Relaxed structures from a DFT study of these cases:
- solid Co(C12H13)2 (C12H13 has SMILES Cc1cc2c(C)ccc(C)[c-]2c1); molecular crystal, 1 formula unit per primitive cell
- gaseous Co(C12H13)2 (C12H13 has SMILES Cc1cc2c(C)ccc(C)[c-]2c1); 1 formula unit per primitive cell

They can include metastable forms, forms that only their symmetry keeps from distorting, and reference structures, such as a clean host or a free molecule. Many lattices were held, and may come from another functional.

The crystal (Co(C12H13)2, net moment 1 μB), relaxed in rev-vdW-DF2 with the lattice free:
{"group": "P-1", "cell": {"a": 7.399, "b": 7.766, "c": 8.835, "alpha": 82.33, "beta": 69.76, "gamma": 85.46}, "sites": [["C", "2i", 0.0301, 0.7438, 0.318], ["C", "2i", 0.0417, 0.2783, 0.9339], ["C", "2i", 0.0466, 0.7759, 0.8937], ["C", "2i", 0.0795, 0.7763, 0.1471], ["C", "2i", 0.1384, 0.3448, 0.5977], ["C", "2i", 0.1565, 0.8034, 0.4005], ["C", "2i", 0.216, 0.3627, 0.8442], ["C", "2i", 0.2267, 0.8526, 0.8667], ["C", "2i", 0.2389, 0.8661, 0.0232], ["C", "2i", 0.2585, 0.3959, 0.6771], ["C", "2i", 0.3453, 0.4108, 0.9289], ["C", "2i", 0.372, 0.9131, 0.7063], ["Co", "1a", 0, 0, 0], ["H", "2i", 0.008, 0.2495, 0.2006], ["H", "2i", 0.105, 0.7582, 0.5311], ["H", "2i", 0.1608, 0.947, 0.3859], ["H", "2i", 0.1782, 0.377, 0.466], ["H", "2i", 0.2693, 0.4967, 0.023], ["H", "2i", 0.3023, 0.9671, 0.6177], ["H", "2i", 0.307, 0.7541, 0.3491], ["H", "2i", 0.3561, 0.9242, 0.0445], ["H", "2i", 0.3892, 0.4654, 0.605], ["H", "2i", 0.3967, 0.2943, 0.991], ["H", "2i", 0.4597, 0.0152, 0.7183], ["H", "2i", 0.4707, 0.8047, 0.6549], ["H", "2i", 0.4727, 0.478, 0.8431]]}

A free molecule (24 C, 1 Co and 26 H atoms, net moment 1 μB), relaxed in rev-vdW-DF2:
51
pbc="F F F"
H -3.5 -3.265 -1.357
H -3.591 -3.259 1.108
H 3.591 3.259 -1.108
H 3.5 3.265 1.357
H -2.4 -2.787 -3.443
H -1.314 -1.376 -3.361
H -0.632 -3.01 -3.397
H -2.648 -2.773 3.268
H -1.559 -1.361 3.261
H -0.882 -2.996 3.354
H 2.648 2.773 -3.268
H 1.559 1.361 -3.261
H 0.882 2.996 -3.354
H 2.4 2.787 3.443
H 1.314 1.376 3.361
H 0.632 3.01 3.397
H 3.76 -1.61 0.143
H 3.317 -0.141 -0.766
H 3.251 -0.137 1.009
H -3.76 1.61 -0.143
H -3.317 0.141 0.766
H -3.251 0.137 -1.009
H 1.236 -1.337 -2.138
H 1.074 -1.327 2.229
H -1.074 1.327 -2.229
H -1.236 1.337 2.138
C -2.632 -2.901 -0.798
C -2.684 -2.898 0.614
C 2.684 2.898 -0.614
C 2.632 2.901 0.798
C -1.519 -2.454 -1.501
C -1.626 -2.447 1.395
C 1.626 2.447 -1.395
C 1.519 2.454 1.501
C -1.468 -2.409 -3
C -1.686 -2.396 2.894
C 1.686 2.396 -2.894
C 1.468 2.409 3
C 3.067 -0.751 0.115
C -3.067 0.751 -0.115
C 0.876 -1.465 -1.118
C 0.79 -1.46 1.186
C -0.79 1.46 -1.186
C -0.876 1.465 1.118
C -0.411 -2.019 -0.733
C -0.464 -2.016 0.709
C 0.464 2.016 -0.709
C 0.411 2.019 0.733
C 1.648 -1.219 0.064
C -1.648 1.219 -0.064
Co 0 0 0

A free molecule (24 C, 1 Co and 26 H atoms, net moment 1 μB), relaxed in rev-vdW-DF2:
51
pbc="F F F"
H 2.252 -3.299 0.677
H 0.518 -4.027 -0.917
H 3.23 -1.117 -2.175
H 4.138 0.276 -0.355
H 3.07 -1.852 2.407
H 2.403 -0.202 2.369
H 1.798 -1.369 3.56
H -2.909 -3.362 -0.762
H -1.654 -3.822 -1.94
H -2.334 -2.173 -1.94
H 1.461 -1.797 -3.645
H -0.177 -1.591 -2.977
H 0.44 -0.433 -4.172
H 3.923 1.995 1.32
H 2.272 2.223 1.957
H 2.918 3.355 0.76
H -2.456 2.221 2.691
H -3.757 1.61 1.634
H -3.505 0.897 3.243
H -2.428 3.883 -1.622
H -2.626 3.531 0.109
H -3.323 2.435 -1.112
H -0.16 0.664 2.953
H -3.26 -0.672 0.175
H -1.583 0.739 -2.477
H 0.05 3.258 0.702
C 1.294 -2.771 0.664
C 0.301 -3.186 -0.251
C 2.587 -0.356 -1.725
C 3.106 0.442 -0.679
C 1.099 -1.712 1.543
C -0.942 -2.571 -0.331
C 1.288 -0.21 -2.195
C 2.357 1.431 -0.055
C 2.148 -1.264 2.519
C -2.009 -3.007 -1.293
C 0.727 -1.052 -3.304
C 2.899 2.29 1.05
C -2.987 1.314 2.362
C -2.456 3.071 -0.875
C -0.68 0.096 2.183
C -2.319 -0.605 0.719
C -0.891 1.169 -1.754
C -0.034 2.501 -0.077
C -0.161 -1.066 1.493
C -1.177 -1.491 0.557
C 0.498 0.795 -1.585
C 1.028 1.61 -0.516
C -2.041 0.314 1.778
C -1.184 2.285 -0.897
Co -0.753 0.606 0.206

A free molecule (24 C, 1 Co and 26 H atoms, net moment 1 μB), relaxed in rev-vdW-DF2:
51
pbc="F F F"
H 0.545 3.776 -3.149
H -1.802 3.092 -3.476
H 2.238 -2.745 3.453
H -0.003 -3.761 3.278
H 2.787 3.375 -2.365
H 2.863 2.284 -0.957
H 3.322 1.686 -2.559
H -3.602 1.511 -3.268
H -3.45 0.462 -1.833
H -3.104 -0.191 -3.443
H 3.789 -0.939 3.085
H 3.409 0.04 1.643
H 3.059 0.678 3.258
H -2.315 -3.703 2.62
H -2.605 -2.706 1.17
H -3.077 -2.099 2.766
H 1.22 -3.603 -1.518
H 1.666 -2.934 0.074
H -0.007 -3.447 -0.236
H -1.709 3.422 1.464
H -2.273 2.603 -0.014
H -0.645 3.313 0.038
H 2.501 -0.512 -1.019
H -1.661 -1.721 -1.586
H 1.327 1.931 1.438
H -2.641 0.127 1.115
C 0.242 2.771 -2.841
C -1.103 2.379 -3.03
C 1.424 -2.154 3.023
C 0.14 -2.736 2.925
C 1.189 1.926 -2.275
C -1.567 1.121 -2.663
C 1.689 -0.86 2.59
C -0.945 -2.051 2.388
C 2.61 2.343 -2.031
C -3.003 0.709 -2.814
C 3.056 -0.244 2.651
C -2.302 -2.675 2.233
C 0.872 -2.965 -0.688
C -1.397 2.77 0.63
C 1.446 -0.487 -1.29
C -0.75 -1.123 -1.588
C 0.511 1.212 1.504
C -1.582 0.259 1.333
C 0.755 0.625 -1.919
C -0.618 0.224 -2.114
C 0.596 -0.124 2.067
C -0.716 -0.719 1.968
C 0.542 -1.592 -1.18
C -0.85 1.478 1.146
Co -0.071 -0.026 -0.008
